Relaxed structures: Ba3NiN2O

In Ba3NiN2O, one N atom in 8 was replaced by P or S. All runs used one cell of 28 atoms, in which the atoms and the lattice relaxed.

P substituting for N in Ba3NiN2O (P4/mmm), 1 in 8, spin-polarized, relaxed in r2SCAN:
{"group": "I4mm", "cell": {"a": 8.206, "c": 18.611}, "sites": [["Ba", "2a", 0, 0, 0.5003], ["Ba", "2a", 0, 0, 0.9915], ["Ba", "4b", 0, 0.5, 0.498], ["Ba", "8c", 0.2372, 0.2372, 0.6434], ["Ba", "8c", 0.2498, 0.2498, 0.3522], ["N", "2a", 0, 0, 0.3622], ["N", "2a", 0, 0, 0.6603], ["N", "2a", 0, 0, 0.847], ["N", "4b", 0, 0.5, 0.1537], ["N", "4b", 0, 0.5, 0.3418], ["Ni", "2a", 0, 0, 0.2701], ["Ni", "2a", 0, 0, 0.7536], ["Ni", "4b", 0, 0.5, 0.2477], ["O", "8c", 0.248, 0.248, 0.4977], ["P", "2a", 0, 0, 0.159]]}

P substituting for N in Ba3NiN2O (P4/mmm), 1 in 8, spin-polarized, relaxed in PBEsol (doubtful):
{"group": "I4mm", "cell": {"a": 8.072, "c": 18.471}, "sites": [["Ba", "2a", 0, 0, 0.4995], ["Ba", "2a", 0, 0, 0.9913], ["Ba", "4b", 0, 0.5, 0.4985], ["Ba", "8c", 0.2373, 0.2373, 0.6438], ["Ba", "8c", 0.2492, 0.2492, 0.3525], ["N", "2a", 0, 0, 0.3607], ["N", "2a", 0, 0, 0.6587], ["N", "2a", 0, 0, 0.8453], ["N", "4b", 0, 0.5, 0.1546], ["N", "4b", 0, 0.5, 0.3432], ["Ni", "2a", 0, 0, 0.268], ["Ni", "2a", 0, 0, 0.7522], ["Ni", "4b", 0, 0.5, 0.2488], ["O", "8c", 0.2482, 0.2482, 0.4981], ["P", "2a", 0, 0, 0.1567]]}

P substituting for N in Ba3NiN2O (P4/mmm), 1 in 8, spin-polarized, relaxed in r2SCAN+rVV10:
{"group": "I4mm", "cell": {"a": 8.157, "c": 18.551}, "sites": [["Ba", "2a", 0, 0, 0.5007], ["Ba", "2a", 0, 0, 0.9917], ["Ba", "4b", 0, 0.5, 0.4978], ["Ba", "8c", 0.2371, 0.2371, 0.6434], ["Ba", "8c", 0.2498, 0.2498, 0.352], ["N", "2a", 0, 0, 0.3627], ["N", "2a", 0, 0, 0.6605], ["N", "2a", 0, 0, 0.8473], ["N", "4b", 0, 0.5, 0.1532], ["N", "4b", 0, 0.5, 0.3418], ["Ni", "2a", 0, 0, 0.2704], ["Ni", "2a", 0, 0, 0.7539], ["Ni", "4b", 0, 0.5, 0.2475], ["O", "8c", 0.2482, 0.2482, 0.4978], ["P", "2a", 0, 0, 0.1592]]}

S substituting for N in Ba3NiN2O (P4/mmm), 1 in 8, spin-polarized, relaxed in r2SCAN:
{"group": "I4mm", "cell": {"a": 8.184, "c": 18.553}, "sites": [["Ba", "2a", 0, 0, 0.4983], ["Ba", "2a", 0, 0, 0.991], ["Ba", "4b", 0, 0.5, 0.499], ["Ba", "8c", 0.238, 0.238, 0.6445], ["Ba", "8c", 0.2495, 0.2495, 0.3529], ["N", "2a", 0, 0, 0.3591], ["N", "2a", 0, 0, 0.6582], ["N", "2a", 0, 0, 0.8459], ["N", "4b", 0, 0.5, 0.1544], ["N", "4b", 0, 0.5, 0.3429], ["Ni", "2a", 0, 0, 0.2664], ["Ni", "2a", 0, 0, 0.7522], ["Ni", "4b", 0, 0.5, 0.2487], ["O", "8c", 0.2491, 0.2491, 0.4991], ["S", "2a", 0, 0, 0.1528]]}

S substituting for N in Ba3NiN2O (P4/mmm), 1 in 8, spin-polarized, relaxed in PBEsol:
{"group": "I4mm", "cell": {"a": 8.065, "c": 18.389}, "sites": [["Ba", "2a", 0, 0, 0.4985], ["Ba", "2a", 0, 0, 0.9916], ["Ba", "4b", 0, 0.5, 0.4991], ["Ba", "8c", 0.2383, 0.2383, 0.6446], ["Ba", "8c", 0.249, 0.249, 0.3528], ["N", "2a", 0, 0, 0.3595], ["N", "2a", 0, 0, 0.6576], ["N", "2a", 0, 0, 0.8461], ["N", "4b", 0, 0.5, 0.1541], ["N", "4b", 0, 0.5, 0.343], ["Ni", "2a", 0, 0, 0.2658], ["Ni", "2a", 0, 0, 0.7521], ["Ni", "4b", 0, 0.5, 0.2487], ["O", "8c", 0.2493, 0.2493, 0.4992], ["S", "2a", 0, 0, 0.1525]]}

S substituting for N in Ba3NiN2O (P4/mmm), 1 in 8, spin-polarized, relaxed in r2SCAN+rVV10:
{"group": "I4mm", "cell": {"a": 8.136, "c": 18.487}, "sites": [["Ba", "2a", 0, 0, 0.4988], ["Ba", "2a", 0, 0, 0.991], ["Ba", "4b", 0, 0.5, 0.499], ["Ba", "8c", 0.238, 0.238, 0.6446], ["Ba", "8c", 0.2496, 0.2496, 0.3528], ["N", "2a", 0, 0, 0.359], ["N", "2a", 0, 0, 0.6579], ["N", "2a", 0, 0, 0.8459], ["N", "4b", 0, 0.5, 0.1543], ["N", "4b", 0, 0.5, 0.3432], ["Ni", "2a", 0, 0, 0.2661], ["Ni", "2a", 0, 0, 0.7521], ["Ni", "4b", 0, 0.5, 0.2488], ["O", "8c", 0.2491, 0.2491, 0.4991], ["S", "2a", 0, 0, 0.1525]]}
